Relaxed structures: P63/mmc Sm(0001) on Fm-3m NdTe(100)

9 cells of Sm(0001) on 5 of NdTe(100), with [1-100] along [001]; the film is strained by +0.8% and −3.0% in the plane and +0.8% along its normal. The learned potential PET-MAD placed the film on the substrate, for up to three pairs of terminations. DFT then relaxed up to 6 Å on each side of the interface, with the rest of the substrate held and the rest of the film rigid, and the same atoms of each slab alone.

The interface (Nd20Sm36Te20), relaxed in r2SCAN+rVV10:
76
Lattice="4.4823 4.4823 0 -13.4468 8.9645 0 0 0 34.56" pbc="T T F"
Te -4.478 4.481 6.556
Te 0.004 4.481 6.556
Te -13.443 8.964 6.556
Te -8.961 8.964 6.556
Te -4.478 8.964 6.556
Nd -2.237 2.242 7.01
Nd -6.719 6.724 7.01
Nd -2.237 6.724 7.01
Nd -11.201 11.206 7.01
Nd -6.719 11.206 7.01
Nd -4.482 4.479 9.923
Nd 0 4.479 9.923
Nd -8.964 8.961 9.923
Nd -4.482 8.961 9.923
Nd -8.964 13.443 9.923
Te -2.24 2.238 10.104
Te -6.722 6.72 10.104
Te -2.24 6.72 10.104
Te -11.204 11.202 10.104
Te -6.722 11.202 10.104
Te -4.495 4.479 13.044
Te -4.495 8.957 13.043
Te 0.014 4.5 13.054
Te 4.448 4.454 13.066
Te -8.953 8.991 13.056
Nd 2.211 2.221 13.524
Nd -2.233 2.263 13.503
Nd -6.738 6.721 13.484
Nd -2.25 6.719 13.484
Nd -6.706 11.224 13.51
Nd -0.06 4.399 16.146
Nd -4.478 4.502 16.128
Nd -9.06 8.91 16.148
Nd -4.47 8.994 16.129
Nd 0.096 0.112 16.171
Te -6.693 6.753 16.733
Te -2.232 6.753 16.732
Te -2.363 2.187 16.751
Te 2.347 2.359 16.772
Te -6.797 11.1 16.758
Sm 2.177 4.596 19.288
Sm -0.248 7.036 19.287
Sm -6.452 8.755 19.285
Sm -8.885 11.177 19.291
Sm -1.463 3.743 19.434
Sm -7.269 4.958 19.384
Sm -4.059 6.227 19.369
Sm 1.096 1.149 19.544
Sm -9.763 7.556 19.452
Sm -2.804 2.158 22.233
Sm -1.893 5.751 22.233
Sm -7.746 7.119 22.238
Sm -6.855 10.682 22.238
Sm 0.644 3.225 22.272
Sm 4.128 4.171 22.346
Sm -5.276 4.644 22.299
Sm -4.367 8.217 22.298
Sm -10.277 9.661 22.277
Sm 1.092 1.142 25.265
Sm -1.398 3.632 25.265
Sm 2.088 4.628 25.265
Sm -7.374 5.126 25.265
Sm -3.888 6.122 25.265
Sm -0.402 7.118 25.265
Sm -9.865 7.616 25.265
Sm -6.378 8.612 25.265
Sm -8.868 11.102 25.265
Sm -0.938 1.6 28.068
Sm 2.548 2.596 28.068
Sm -3.428 4.09 28.068
Sm 0.058 5.086 28.068
Sm -5.918 6.58 28.068
Sm -2.432 7.576 28.068
Sm -11.895 8.074 28.068
Sm -8.409 9.07 28.068
Sm -4.922 10.066 28.068

The strained slab of P63/mmc Sm(0001) alone (Sm36), relaxed in r2SCAN+rVV10:
36
Lattice="4.4823 4.4823 0 -13.4468 8.9645 0 0 0 21.6" pbc="T T F"
Sm 1.114 1.155 6.438
Sm -1.376 3.645 6.44
Sm 2.109 4.641 6.433
Sm -7.352 5.139 6.435
Sm -3.866 6.135 6.434
Sm -0.38 7.131 6.433
Sm -9.843 7.629 6.439
Sm -6.357 8.625 6.434
Sm -8.847 11.115 6.433
Sm -2.815 2.21 9.243
Sm 0.671 3.207 9.245
Sm 4.157 4.203 9.243
Sm -5.304 4.701 9.242
Sm -1.819 5.698 9.244
Sm -7.794 7.191 9.244
Sm -4.309 8.188 9.242
Sm -10.285 9.681 9.245
Sm -6.8 10.677 9.243
Sm 1.124 1.172 12.257
Sm -1.366 3.662 12.257
Sm 2.12 4.658 12.257
Sm -7.342 5.156 12.257
Sm -3.856 6.152 12.257
Sm -0.37 7.148 12.257
Sm -9.833 7.646 12.257
Sm -6.347 8.642 12.257
Sm -8.837 11.133 12.257
Sm -0.906 1.63 15.06
Sm 2.58 2.626 15.06
Sm -3.396 4.12 15.06
Sm 0.09 5.116 15.06
Sm -5.886 6.61 15.06
Sm -2.4 7.606 15.06
Sm -11.863 8.104 15.06
Sm -8.377 9.1 15.06
Sm -4.89 10.096 15.06
